Relaxed structures from a DFT study of an adlayer of iPr-dad on Co/Si-terminated CoSi(100)

They can include metastable forms and reference structures, such as a clean host or a free molecule. Learned potentials proposed many of the starting structures, and made any amorphous part.

A slab (C16Co64H32N4Si64), relaxed in rev-vdW-DF2 with the first 64 atoms held:
180
Lattice="12.4992 0 0 0 12.4992 0 0 0 30" pbc="T T F"
Co 0 2.219 6
Co 6.25 2.219 6
Co 3.125 5.344 6
Co 9.374 5.344 6
Co 0 8.469 6
Co 6.25 8.469 6
Co 3.125 11.594 6
Co 9.374 11.594 6
Si 0.983 0 6.055
Si 7.232 0 6.055
Si 4.107 3.125 6.055
Si 10.357 3.125 6.055
Si 0.983 6.25 6.055
Si 7.232 6.25 6.055
Si 4.107 9.374 6.055
Si 10.357 9.374 6.055
Si 4.687 0.58 6.874
Si 10.937 0.58 6.874
Co 2.468 1.562 6.929
Co 8.718 1.562 6.929
Si 1.562 3.704 6.874
Si 7.812 3.704 6.874
Co 5.593 4.687 6.929
Co 11.842 4.687 6.929
Si 4.687 6.829 6.874
Si 10.937 6.829 6.874
Co 2.468 7.812 6.929
Co 8.718 7.812 6.929
Si 1.562 9.954 6.874
Si 7.812 9.954 6.874
Co 5.593 10.937 6.929
Co 11.842 10.937 6.929
Co 4.687 2.468 8.21
Co 10.937 2.468 8.21
Co 1.562 5.593 8.21
Co 7.812 5.593 8.21
Co 4.687 8.718 8.21
Co 10.937 8.718 8.21
Co 1.562 11.842 8.21
Co 7.812 11.842 8.21
Si 0.58 1.562 8.264
Si 6.829 1.562 8.264
Si 3.704 4.687 8.264
Si 9.954 4.687 8.264
Si 0.58 7.812 8.264
Si 6.829 7.812 8.264
Si 3.704 10.937 8.264
Si 9.954 10.937 8.264
Co 5.344 0 9.139
Co 11.594 0 9.139
Si 3.125 0.983 9.084
Si 9.374 0.983 9.084
Co 2.219 3.125 9.139
Co 8.469 3.125 9.139
Si 0 4.107 9.084
Si 6.25 4.107 9.084
Co 5.344 6.25 9.139
Co 11.594 6.25 9.139
Si 3.125 7.232 9.084
Si 9.374 7.232 9.084
Co 2.219 9.374 9.139
Co 8.469 9.374 9.139
Si 0 10.357 9.084
Si 6.25 10.357 9.084
Co 0.01 2.214 10.416
Co 6.261 2.229 10.425
Co 3.13 5.343 10.417
Co 9.37 5.325 10.446
Co 0.01 8.464 10.416
Co 6.261 8.478 10.425
Co 3.13 11.592 10.417
Co 9.37 11.574 10.446
Si 0.981 0.004 10.487
Si 4.114 3.143 10.477
Si 10.352 3.109 10.495
Si 7.235 6.227 10.516
Si 0.981 6.254 10.487
Si 4.114 9.393 10.477
Si 10.352 9.358 10.495
Si 7.235 12.476 10.516
Si 4.679 0.591 11.297
Si 10.961 0.554 11.279
Co 2.478 1.55 11.298
Si 1.559 3.696 11.29
Si 7.842 3.698 11.323
Co 11.858 4.645 11.303
Si 4.679 6.841 11.298
Si 10.961 6.804 11.279
Co 2.478 7.8 11.298
Si 1.558 9.946 11.29
Si 7.842 9.947 11.323
Co 11.858 10.895 11.303
Co 8.749 1.492 11.361
Co 5.624 4.696 11.37
Co 8.749 7.741 11.361
Co 5.624 10.946 11.37
Co 4.695 2.523 12.593
Co 10.992 2.467 12.605
Co 1.603 5.624 12.598
Co 10.992 8.716 12.605
Co 4.694 8.773 12.593
Co 1.603 11.874 12.598
Si 6.786 1.579 12.686
Si 3.698 4.702 12.741
Si 6.785 7.828 12.686
Si 3.698 10.951 12.741
Si 9.989 4.63 12.849
Co 7.828 5.603 12.783
Si 9.988 10.88 12.849
Co 7.827 11.852 12.783
Si 0.625 1.558 12.866
Si 0.625 7.808 12.866
Co 8.419 3.021 13.418
Co 2.21 3.104 13.406
Co 11.633 6.174 13.373
Co 8.418 9.27 13.419
Co 2.21 9.354 13.406
Co 11.632 12.424 13.373
Co 5.302 0.004 13.495
Si 9.583 0.908 13.507
Si 3.188 0.991 13.468
Si 6.312 3.96 13.522
Si 0.102 4.052 13.462
Co 5.302 6.253 13.496
Si 3.188 7.24 13.468
Si 9.584 7.158 13.507
Si 6.311 10.21 13.523
Si 0.102 10.301 13.462
C 7.811 6.103 14.803
C 7.81 12.353 14.804
N 8.602 1.063 14.997
N 5.676 4.955 14.987
N 8.601 7.314 14.996
N 5.674 11.206 14.988
C 6.379 6.143 15.192
C 6.378 12.394 15.192
H 8.318 5.244 15.285
H 8.316 11.493 15.285
H 3.968 3.854 15.401
H 3.957 10.118 15.396
H 10.299 3.047 15.869
H 10.279 9.31 15.873
H 6.057 0.525 16.03
C 4.71 4.43 15.989
H 6.059 6.772 16.032
C 4.702 10.686 15.987
H 3.549 0.031 16.106
H 11.137 0.641 16.127
H 3.541 6.265 16.104
H 11.139 6.91 16.129
H 5.965 2.686 16.301
H 8.603 3.429 16.281
H 5.942 8.93 16.296
H 8.58 9.676 16.288
C 9.087 1.319 16.377
C 9.082 7.571 16.377
C 9.461 2.787 16.537
C 9.444 9.041 16.54
H 10.026 5.605 16.613
H 10.015 11.846 16.617
C 10.26 0.408 16.756
C 3.974 5.506 16.775
C 10.263 6.669 16.756
C 3.974 11.766 16.775
C 5.459 3.457 16.901
C 5.442 9.705 16.897
H 8.233 1.097 17.048
H 8.23 7.341 17.046
H 3.148 5.039 17.331
H 3.144 11.304 17.329
H 6.22 3.988 17.497
H 4.63 6.006 17.504
H 6.205 10.227 17.497
H 4.634 12.259 17.507
H 4.757 2.964 17.59
H 9.766 3 17.573
H 4.734 9.214 17.582
H 9.748 9.254 17.577
H 10.541 0.56 17.81
H 10.54 6.82 17.811

A slab (C16Co64H32N4Si64), relaxed in rev-vdW-DF2 with the first 64 atoms held:
180
Lattice="12.4992 0 0 0 12.4992 0 0 0 30" pbc="T T F"
Co 0 2.219 6
Co 6.25 2.219 6
Co 3.125 5.344 6
Co 9.374 5.344 6
Co 0 8.469 6
Co 6.25 8.469 6
Co 3.125 11.594 6
Co 9.374 11.594 6
Si 0.983 0 6.055
Si 7.232 0 6.055
Si 4.107 3.125 6.055
Si 10.357 3.125 6.055
Si 0.983 6.25 6.055
Si 7.232 6.25 6.055
Si 4.107 9.374 6.055
Si 10.357 9.374 6.055
Si 4.687 0.58 6.874
Si 10.937 0.58 6.874
Co 2.468 1.562 6.929
Co 8.718 1.562 6.929
Si 1.562 3.704 6.874
Si 7.812 3.704 6.874
Co 5.593 4.687 6.929
Co 11.842 4.687 6.929
Si 4.687 6.829 6.874
Si 10.937 6.829 6.874
Co 2.468 7.812 6.929
Co 8.718 7.812 6.929
Si 1.562 9.954 6.874
Si 7.812 9.954 6.874
Co 5.593 10.937 6.929
Co 11.842 10.937 6.929
Co 4.687 2.468 8.21
Co 10.937 2.468 8.21
Co 1.562 5.593 8.21
Co 7.812 5.593 8.21
Co 4.687 8.718 8.21
Co 10.937 8.718 8.21
Co 1.562 11.842 8.21
Co 7.812 11.842 8.21
Si 0.58 1.562 8.264
Si 6.829 1.562 8.264
Si 3.704 4.687 8.264
Si 9.954 4.687 8.264
Si 0.58 7.812 8.264
Si 6.829 7.812 8.264
Si 3.704 10.937 8.264
Si 9.954 10.937 8.264
Co 5.344 0 9.139
Co 11.594 0 9.139
Si 3.125 0.983 9.084
Si 9.374 0.983 9.084
Co 2.219 3.125 9.139
Co 8.469 3.125 9.139
Si 0 4.107 9.084
Si 6.25 4.107 9.084
Co 5.344 6.25 9.139
Co 11.594 6.25 9.139
Si 3.125 7.232 9.084
Si 9.374 7.232 9.084
Co 2.219 9.374 9.139
Co 8.469 9.374 9.139
Si 0 10.357 9.084
Si 6.25 10.357 9.084
Co 0.01 2.214 10.416
Co 6.264 2.229 10.423
Co 3.131 5.343 10.415
Co 9.369 5.322 10.446
Co 0.012 8.464 10.414
Co 6.258 8.477 10.427
Co 3.131 11.59 10.417
Co 9.37 11.574 10.446
Si 0.981 0.003 10.485
Si 4.118 3.146 10.473
Si 10.35 3.109 10.495
Si 7.234 6.223 10.519
Si 0.982 6.255 10.485
Si 4.113 9.391 10.48
Si 10.352 9.359 10.492
Si 7.236 12.476 10.517
Si 4.682 0.591 11.291
Si 10.962 0.555 11.277
Co 2.477 1.553 11.293
Si 1.558 3.698 11.289
Si 7.839 3.696 11.334
Co 11.856 4.645 11.301
Si 4.678 6.838 11.304
Si 10.962 6.803 11.274
Co 2.481 7.798 11.303
Si 1.559 9.944 11.291
Si 7.841 9.946 11.326
Co 11.857 10.895 11.302
Co 8.748 1.494 11.363
Co 5.628 4.696 11.376
Co 8.747 7.74 11.36
Co 5.624 10.945 11.373
Co 4.697 2.524 12.583
Co 10.992 2.467 12.605
Co 1.604 5.624 12.595
Co 10.995 8.717 12.597
Co 4.691 8.771 12.602
Co 1.601 11.872 12.594
Si 6.783 1.584 12.683
Si 3.701 4.699 12.727
Si 6.78 7.824 12.684
Si 3.698 10.947 12.744
Co 7.825 5.598 12.792
Co 7.827 11.854 12.785
Si 0.624 1.556 12.867
Si 9.984 4.624 12.85
Si 0.626 7.806 12.865
Si 9.986 10.875 12.851
Si 3.185 0.978 13.441
Co 8.406 3.015 13.441
Co 2.212 3.102 13.405
Co 11.634 6.172 13.368
Co 8.414 9.261 13.426
Co 2.208 9.352 13.408
Co 11.632 12.422 13.371
Co 5.298 0.01 13.493
Si 9.586 0.905 13.499
Si 0.1 4.051 13.455
Co 5.296 6.245 13.507
Si 3.182 7.235 13.486
Si 9.593 7.156 13.489
Si 6.313 10.214 13.532
Si 0.1 10.3 13.46
Si 6.294 3.962 13.573
C 7.842 6.137 14.797
C 7.811 12.373 14.801
N 8.606 1.085 14.988
N 8.632 7.351 14.984
N 5.677 11.226 14.991
N 5.697 4.996 15.055
C 6.41 6.202 15.157
C 6.378 12.42 15.185
H 3.062 3.879 15.34
H 8.337 5.285 15.3
H 8.313 11.517 15.291
H 4.013 10.075 15.435
H 4.305 2.647 15.718
H 10.36 3.031 15.868
H 10.353 9.316 15.86
H 6.057 0.564 16.015
H 6.092 6.871 15.971
C 4.726 10.7 16.007
H 11.141 0.622 16.105
C 3.843 3.581 16.069
H 11.178 6.902 16.085
H 3.463 12.473 16.05
H 8.668 3.452 16.249
C 4.882 4.672 16.265
H 8.663 9.704 16.289
C 9.104 1.333 16.366
C 9.134 7.592 16.361
H 6.061 9.028 16.391
C 9.507 2.793 16.523
H 4.367 5.612 16.544
C 9.519 9.055 16.532
H 10.054 5.61 16.576
H 10.004 11.844 16.605
C 10.265 0.403 16.74
C 10.305 6.67 16.721
C 3.941 11.772 16.75
H 8.25 1.125 17.042
H 3.34 3.389 17.029
H 8.286 7.369 17.038
C 5.512 9.796 16.958
H 6.359 3.327 17.119
H 3.146 11.288 17.337
C 5.847 4.266 17.386
H 4.574 12.34 17.45
H 6.242 10.383 17.54
H 9.797 3.005 17.564
H 6.613 5.036 17.562
H 9.832 9.255 17.568
H 4.829 9.294 17.66
H 10.554 0.553 17.792
H 10.598 6.812 17.773
H 5.295 4.105 18.323

A slab (C16Co64H32N4Si64), relaxed in rev-vdW-DF2 with the first 64 atoms held:
180
Lattice="12.4992 0 0 0 12.4992 0 0 0 30" pbc="T T F"
Co 0 2.219 6
Co 6.25 2.219 6
Co 3.125 5.344 6
Co 9.374 5.344 6
Co 0 8.469 6
Co 6.25 8.469 6
Co 3.125 11.594 6
Co 9.374 11.594 6
Si 0.983 0 6.055
Si 7.232 0 6.055
Si 4.107 3.125 6.055
Si 10.357 3.125 6.055
Si 0.983 6.25 6.055
Si 7.232 6.25 6.055
Si 4.107 9.374 6.055
Si 10.357 9.374 6.055
Si 4.687 0.58 6.874
Si 10.937 0.58 6.874
Co 2.468 1.562 6.929
Co 8.718 1.562 6.929
Si 1.562 3.704 6.874
Si 7.812 3.704 6.874
Co 5.593 4.687 6.929
Co 11.842 4.687 6.929
Si 4.687 6.829 6.874
Si 10.937 6.829 6.874
Co 2.468 7.812 6.929
Co 8.718 7.812 6.929
Si 1.562 9.954 6.874
Si 7.812 9.954 6.874
Co 5.593 10.937 6.929
Co 11.842 10.937 6.929
Co 4.687 2.468 8.21
Co 10.937 2.468 8.21
Co 1.562 5.593 8.21
Co 7.812 5.593 8.21
Co 4.687 8.718 8.21
Co 10.937 8.718 8.21
Co 1.562 11.842 8.21
Co 7.812 11.842 8.21
Si 0.58 1.562 8.264
Si 6.829 1.562 8.264
Si 3.704 4.687 8.264
Si 9.954 4.687 8.264
Si 0.58 7.812 8.264
Si 6.829 7.812 8.264
Si 3.704 10.937 8.264
Si 9.954 10.937 8.264
Co 5.344 0 9.139
Co 11.594 0 9.139
Si 3.125 0.983 9.084
Si 9.374 0.983 9.084
Co 2.219 3.125 9.139
Co 8.469 3.125 9.139
Si 0 4.107 9.084
Si 6.25 4.107 9.084
Co 5.344 6.25 9.139
Co 11.594 6.25 9.139
Si 3.125 7.232 9.084
Si 9.374 7.232 9.084
Co 2.219 9.374 9.139
Co 8.469 9.374 9.139
Si 0 10.357 9.084
Si 6.25 10.357 9.084
Co 0.01 2.214 10.416
Co 6.264 2.229 10.423
Co 3.131 5.343 10.415
Co 9.37 5.323 10.446
Co 0.012 8.464 10.414
Co 6.258 8.477 10.427
Co 3.131 11.59 10.416
Co 9.37 11.574 10.446
Si 0.981 0.004 10.485
Si 4.118 3.146 10.473
Si 10.35 3.108 10.496
Si 7.234 6.224 10.519
Si 0.982 6.255 10.485
Si 4.113 9.391 10.48
Si 10.351 9.36 10.492
Si 7.236 12.476 10.518
Si 4.682 0.591 11.291
Si 10.961 0.554 11.278
Co 2.477 1.553 11.293
Si 1.558 3.698 11.289
Si 7.839 3.696 11.334
Co 11.856 4.645 11.301
Si 4.677 6.838 11.304
Si 10.962 6.804 11.274
Co 2.48 7.798 11.303
Si 1.559 9.944 11.291
Si 7.842 9.947 11.327
Co 11.857 10.895 11.302
Co 8.749 1.494 11.364
Co 5.628 4.696 11.376
Co 8.747 7.741 11.36
Co 5.624 10.946 11.373
Co 4.698 2.524 12.583
Co 10.992 2.467 12.605
Co 1.604 5.624 12.595
Co 10.995 8.717 12.596
Co 4.69 8.772 12.601
Co 1.601 11.872 12.594
Si 6.783 1.584 12.683
Si 3.701 4.699 12.729
Si 6.779 7.825 12.683
Si 3.697 10.947 12.743
Co 7.826 5.601 12.792
Co 7.827 11.855 12.786
Si 0.624 1.556 12.868
Si 9.984 4.625 12.85
Si 0.626 7.806 12.865
Si 9.986 10.876 12.852
Si 3.184 0.979 13.441
Co 8.406 3.016 13.44
Co 2.212 3.102 13.405
Co 11.635 6.172 13.368
Co 8.413 9.261 13.428
Co 2.207 9.353 13.408
Co 11.632 12.423 13.372
Co 5.296 0.01 13.493
Si 9.588 0.905 13.505
Si 0.1 4.052 13.455
Co 5.295 6.246 13.508
Si 3.182 7.236 13.486
Si 9.595 7.157 13.489
Si 6.312 10.214 13.533
Si 0.1 10.301 13.461
Si 6.296 3.964 13.572
C 7.843 6.144 14.796
C 7.806 12.376 14.803
N 8.6 1.088 14.989
N 8.63 7.361 14.982
N 5.674 11.225 14.991
N 5.701 4.998 15.054
C 6.411 6.205 15.156
C 6.373 12.42 15.186
H 8.34 5.295 15.3
H 8.308 11.519 15.291
H 3.069 3.885 15.352
H 4.015 10.067 15.433
H 4.31 2.646 15.712
H 10.426 2.982 15.865
H 10.335 9.336 15.863
H 6.049 0.562 16.017
H 6.093 6.873 15.972
C 4.723 10.697 16.005
H 3.447 12.461 16.041
C 3.854 3.579 16.073
H 11.177 6.929 16.091
H 11.082 0.54 16.16
H 8.74 3.484 16.161
C 4.898 4.664 16.27
H 8.643 9.712 16.29
C 9.079 1.356 16.369
C 9.128 7.603 16.36
H 6.062 9.031 16.398
C 9.539 2.801 16.492
C 9.503 9.068 16.533
H 4.388 5.603 16.563
H 10.061 5.627 16.574
C 10.304 6.689 16.723
C 3.929 11.766 16.744
H 9.884 11.841 16.712
C 10.192 0.393 16.797
H 8.204 1.205 17.032
H 3.357 3.381 17.035
H 8.279 7.374 17.035
C 5.509 9.798 16.961
H 6.387 3.312 17.088
H 3.138 11.279 17.332
C 5.876 4.246 17.374
H 4.558 12.342 17.442
H 9.796 3.039 17.536
H 6.234 10.389 17.544
H 6.642 5.015 17.553
H 9.813 9.269 17.57
H 4.825 9.295 17.662
H 10.48 0.581 17.843
H 10.591 6.831 17.776
H 5.335 4.069 18.315

A slab (C24Co64H48N6Si64), relaxed in rev-vdW-DF2 with the first 64 atoms held:
206
Lattice="12.4992 0 0 0 12.4992 0 0 0 30" pbc="T T F"
Co 0 2.219 6
Co 6.25 2.219 6
Co 3.125 5.344 6
Co 9.374 5.344 6
Co 0 8.469 6
Co 6.25 8.469 6
Co 3.125 11.594 6
Co 9.374 11.594 6
Si 0.983 0 6.055
Si 7.232 0 6.055
Si 4.107 3.125 6.055
Si 10.357 3.125 6.055
Si 0.983 6.25 6.055
Si 7.232 6.25 6.055
Si 4.107 9.374 6.055
Si 10.357 9.374 6.055
Si 4.687 0.58 6.874
Si 10.937 0.58 6.874
Co 2.468 1.562 6.929
Co 8.718 1.562 6.929
Si 1.562 3.704 6.874
Si 7.812 3.704 6.874
Co 5.593 4.687 6.929
Co 11.842 4.687 6.929
Si 4.687 6.829 6.874
Si 10.937 6.829 6.874
Co 2.468 7.812 6.929
Co 8.718 7.812 6.929
Si 1.562 9.954 6.874
Si 7.812 9.954 6.874
Co 5.593 10.937 6.929
Co 11.842 10.937 6.929
Co 4.687 2.468 8.21
Co 10.937 2.468 8.21
Co 1.562 5.593 8.21
Co 7.812 5.593 8.21
Co 4.687 8.718 8.21
Co 10.937 8.718 8.21
Co 1.562 11.842 8.21
Co 7.812 11.842 8.21
Si 0.58 1.562 8.264
Si 6.829 1.562 8.264
Si 3.704 4.687 8.264
Si 9.954 4.687 8.264
Si 0.58 7.812 8.264
Si 6.829 7.812 8.264
Si 3.704 10.937 8.264
Si 9.954 10.937 8.264
Co 5.344 0 9.139
Co 11.594 0 9.139
Si 3.125 0.983 9.084
Si 9.374 0.983 9.084
Co 2.219 3.125 9.139
Co 8.469 3.125 9.139
Si 0 4.107 9.084
Si 6.25 4.107 9.084
Co 5.344 6.25 9.139
Co 11.594 6.25 9.139
Si 3.125 7.232 9.084
Si 9.374 7.232 9.084
Co 2.219 9.374 9.139
Co 8.469 9.374 9.139
Si 0 10.357 9.084
Si 6.25 10.357 9.084
Co 0.014 2.215 10.413
Co 6.261 2.226 10.419
Co 3.132 5.347 10.41
Co 9.368 5.326 10.446
Co 0.015 8.47 10.414
Co 6.26 8.479 10.429
Co 3.135 11.583 10.411
Co 9.373 11.577 10.449
Si 4.117 3.138 10.469
Si 10.353 3.115 10.488
Si 7.233 6.224 10.523
Si 0.983 6.259 10.48
Si 4.113 9.391 10.485
Si 10.354 9.36 10.5
Si 0.981 12.489 10.477
Si 7.236 12.475 10.515
Si 4.672 0.575 11.293
Si 10.965 0.564 11.277
Co 2.475 1.546 11.282
Si 1.562 3.7 11.284
Si 7.837 3.691 11.332
Co 11.858 4.656 11.298
Si 4.685 6.838 11.299
Si 10.958 6.803 11.288
Co 2.485 7.805 11.308
Si 1.562 9.924 11.323
Si 7.842 9.951 11.323
Co 11.852 10.895 11.328
Co 8.752 1.506 11.351
Co 5.624 4.685 11.371
Co 8.745 7.736 11.375
Co 5.619 10.941 11.382
Co 4.685 2.505 12.577
Co 10.989 2.5 12.593
Co 1.605 5.623 12.584
Co 10.998 8.714 12.593
Co 4.696 8.767 12.61
Co 1.58 11.834 12.565
Si 6.773 1.576 12.663
Si 3.695 4.685 12.717
Si 6.787 7.824 12.694
Si 0.628 1.559 12.822
Si 9.974 4.637 12.835
Co 7.812 5.571 12.788
Si 0.614 7.809 12.838
Si 3.666 10.908 12.766
Co 7.848 11.893 12.776
Si 9.996 10.892 12.857
Si 3.156 0.942 13.433
Co 2.212 3.091 13.4
Si 0.109 4.052 13.436
Co 11.635 6.165 13.394
Co 8.426 9.289 13.409
Co 11.637 12.465 13.364
Co 5.278 0.004 13.489
Si 9.613 0.931 13.507
Co 8.386 2.998 13.47
Co 5.305 6.213 13.486
Si 3.197 7.197 13.482
Si 9.598 7.176 13.54
Co 2.213 9.261 13.529
Si 6.333 10.238 13.528
Si 6.274 3.935 13.575
Si 0.062 10.306 13.608
C 7.79 6.092 14.794
C 7.8 12.487 14.761
N 8.547 1.243 14.925
N 8.569 7.293 14.994
N 5.732 11.247 15.002
N 5.663 4.953 15.056
C 6.362 6.162 15.161
C 6.375 12.477 15.162
H 12.253 0.377 15.336
H 3.065 3.713 15.317
H 8.273 5.221 15.282
N 0.139 10.073 15.349
H 8.347 11.678 15.276
C 1.485 9.539 15.429
H 4.127 10.066 15.528
H 9.693 3.583 15.647
H 4.382 2.577 15.736
H 2.226 10.283 15.766
H 10.406 9.087 15.93
H 8.749 9.775 15.864
H 6.044 0.603 16.001
H 6.035 6.833 15.968
H 10.854 2.309 16.061
C 3.855 3.485 16.065
H 12.256 4.929 16.075
C 1.707 8.24 16.074
C 4.854 10.698 16.065
C 4.816 4.646 16.249
H 2.153 5.731 16.182
H 1.268 12.442 16.167
H 3.61 12.482 16.2
C 8.773 1.724 16.315
C 9.89 2.756 16.35
H 2.791 8.058 16.265
H 11.059 11.011 16.273
C 0.172 12.403 16.259
N 0.83 7.345 16.377
C 8.85 7.68 16.392
H 6.203 9.026 16.361
C 9.417 9.085 16.414
C 12.154 10.967 16.404
H 4.24 5.568 16.453
H 7.831 2.224 16.618
H 10.801 6.779 16.609
C 1.393 6.09 16.908
H 7.877 7.666 16.921
C 4.114 11.763 16.865
H 9.94 0.029 17.03
H 3.349 3.279 17.021
C 0.32 5.013 17.018
H 9.453 5.672 17.034
C 5.696 9.794 16.964
H 12.364 0.537 17.108
C 9.809 6.712 17.082
H 0.772 4.032 17.236
C 9.044 0.597 17.314
H 6.294 3.427 17.281
H 9.986 3.177 17.362
C 5.737 4.364 17.442
H 9.528 9.45 17.448
H 8.202 12.394 17.397
H 6.465 10.374 17.502
H 3.351 11.282 17.494
H 4.792 12.315 17.536
H 6.465 5.173 17.599
H 5.056 9.293 17.707
H 12.104 5.251 17.822
C 12.448 10.402 17.794
H 12.106 9.361 17.871
H 1.029 10.416 18.009
H 9.921 6.983 18.145
H 2.898 7.02 18.21
H 9.215 1.034 18.31
C 2.066 6.303 18.27
H 5.139 4.254 18.359
H 11.946 11.01 18.563
H 2.46 5.354 18.668
H 1.329 6.697 18.989

A slab (C24Co64H48N6Si64), relaxed in rev-vdW-DF2 with the first 64 atoms held:
206
Lattice="12.4992 0 0 0 12.4992 0 0 0 30" pbc="T T F"
Co 0 2.219 6
Co 6.25 2.219 6
Co 3.125 5.344 6
Co 9.374 5.344 6
Co 0 8.469 6
Co 6.25 8.469 6
Co 3.125 11.594 6
Co 9.374 11.594 6
Si 0.983 0 6.055
Si 7.232 0 6.055
Si 4.107 3.125 6.055
Si 10.357 3.125 6.055
Si 0.983 6.25 6.055
Si 7.232 6.25 6.055
Si 4.107 9.374 6.055
Si 10.357 9.374 6.055
Si 4.687 0.58 6.874
Si 10.937 0.58 6.874
Co 2.468 1.562 6.929
Co 8.718 1.562 6.929
Si 1.562 3.704 6.874
Si 7.812 3.704 6.874
Co 5.593 4.687 6.929
Co 11.842 4.687 6.929
Si 4.687 6.829 6.874
Si 10.937 6.829 6.874
Co 2.468 7.812 6.929
Co 8.718 7.812 6.929
Si 1.562 9.954 6.874
Si 7.812 9.954 6.874
Co 5.593 10.937 6.929
Co 11.842 10.937 6.929
Co 4.687 2.468 8.21
Co 10.937 2.468 8.21
Co 1.562 5.593 8.21
Co 7.812 5.593 8.21
Co 4.687 8.718 8.21
Co 10.937 8.718 8.21
Co 1.562 11.842 8.21
Co 7.812 11.842 8.21
Si 0.58 1.562 8.264
Si 6.829 1.562 8.264
Si 3.704 4.687 8.264
Si 9.954 4.687 8.264
Si 0.58 7.812 8.264
Si 6.829 7.812 8.264
Si 3.704 10.937 8.264
Si 9.954 10.937 8.264
Co 5.344 0 9.139
Co 11.594 0 9.139
Si 3.125 0.983 9.084
Si 9.374 0.983 9.084
Co 2.219 3.125 9.139
Co 8.469 3.125 9.139
Si 0 4.107 9.084
Si 6.25 4.107 9.084
Co 5.344 6.25 9.139
Co 11.594 6.25 9.139
Si 3.125 7.232 9.084
Si 9.374 7.232 9.084
Co 2.219 9.374 9.139
Co 8.469 9.374 9.139
Si 0 10.357 9.084
Si 6.25 10.357 9.084
Co 0.011 2.212 10.415
Co 6.255 2.229 10.425
Co 3.138 5.343 10.413
Co 9.373 5.325 10.445
Co 0.021 8.47 10.408
Co 6.257 8.484 10.423
Co 3.13 11.585 10.415
Co 9.368 11.576 10.45
Si 4.115 3.139 10.484
Si 10.351 3.109 10.492
Si 7.234 6.226 10.512
Si 0.991 6.253 10.477
Si 4.111 9.393 10.479
Si 10.354 9.368 10.487
Si 0.978 12.49 10.486
Si 7.23 12.471 10.522
Si 4.674 0.587 11.299
Si 10.956 0.559 11.284
Co 2.476 1.539 11.29
Si 1.568 3.691 11.285
Si 7.839 3.698 11.325
Co 11.86 4.652 11.298
Si 4.682 6.839 11.297
Si 10.972 6.802 11.271
Co 2.485 7.806 11.305
Co 8.744 7.75 11.344
Si 1.563 9.925 11.325
Si 7.841 9.946 11.335
Co 11.847 10.896 11.33
Co 8.743 1.495 11.362
Co 5.628 4.691 11.374
Co 5.612 10.94 11.381
Co 4.691 2.526 12.61
Co 10.982 2.487 12.6
Co 1.612 5.615 12.582
Co 10.995 8.71 12.564
Co 4.683 8.772 12.603
Co 1.577 11.83 12.584
Si 6.779 1.582 12.677
Si 6.782 7.842 12.666
Si 3.655 10.905 12.749
Si 0.623 1.548 12.845
Si 9.987 4.631 12.844
Si 3.705 4.694 12.758
Co 7.836 5.617 12.772
Si 0.617 7.799 12.806
Co 7.819 11.844 12.784
Si 9.974 10.872 12.861
Si 3.166 0.957 13.448
Co 8.408 3.024 13.429
Co 2.21 3.089 13.399
Si 0.114 4.04 13.426
Co 11.649 6.16 13.393
Co 11.615 12.457 13.373
Co 5.293 0 13.475
Si 9.582 0.926 13.523
Co 5.329 6.254 13.475
Si 9.61 7.144 13.451
Si 3.203 7.199 13.487
Co 8.4 9.247 13.472
Si 6.316 3.987 13.557
Co 2.19 9.244 13.554
Si 6.288 10.214 13.557
Si 0.042 10.301 13.572
C 7.833 6.219 14.783
C 7.763 12.405 14.78
N 8.618 7.458 14.902
N 8.53 1.133 14.963
N 5.726 5.019 15.037
N 5.646 11.242 15.018
C 6.404 6.238 15.164
C 6.341 12.434 15.189
H 8.359 5.391 15.288
N 12.483 9.918 15.279
H 3.792 10.396 15.327
H 8.29 11.559 15.265
H 11.982 0.196 15.385
C 1.311 9.358 15.431
H 3.737 4.519 15.527
H 5.155 2.494 15.691
H 9.606 3.493 15.659
H 12.142 4.696 15.917
H 10.223 8.303 15.898
H 2.039 10.063 15.873
H 6.028 0.579 16.017
C 4.712 4.587 16.049
H 6.083 6.911 15.964
C 4.579 10.828 15.969
H 3.663 0.307 16.14
H 10.786 2.256 16.139
C 1.449 8.043 16.062
H 10.787 10.729 16.119
C 9.263 7.84 16.197
H 0.972 12.218 16.246
C 8.705 1.641 16.345
N 0.539 7.156 16.285
H 5.488 8.888 16.267
H 8.127 9.688 16.301
C 11.874 10.721 16.34
C 12.372 12.173 16.298
C 9.805 2.688 16.389
H 2.505 7.844 16.358
C 5.072 3.189 16.54
H 1.987 5.641 16.503
H 10.157 5.888 16.511
H 7.754 2.14 16.612
C 3.982 11.97 16.782
C 0.069 4.793 16.928
H 4.257 6.55 16.914
C 5.095 9.717 16.873
C 1.045 5.962 16.991
C 8.432 8.861 16.962
H 6.026 3.206 17.093
C 9.578 6.633 17.07
H 9.829 12.433 17.11
H 12.035 0.265 17.165
H 4.284 2.816 17.213
H 0.582 3.848 17.173
C 4.591 5.549 17.223
H 3.097 11.597 17.318
C 8.942 0.526 17.368
H 9.862 3.138 17.392
H 7.524 8.398 17.377
H 8.084 12.34 17.442
H 8.66 6.16 17.46
H 4.273 9.335 17.499
H 5.895 10.083 17.536
H 4.689 12.348 17.539
H 11.739 4.926 17.638
H 11.752 9.052 17.73
C 12.076 10.101 17.723
H 5.549 5.639 17.762
H 9.015 9.276 17.8
H 3.845 5.155 17.926
H 10.188 6.955 17.927
H 0.639 10.125 18.018
H 9.101 0.972 18.362
C 1.33 6.31 18.459
H 2.107 7.084 18.55
H 11.506 10.666 18.476
H 0.411 6.694 18.928
H 1.657 5.421 19.022
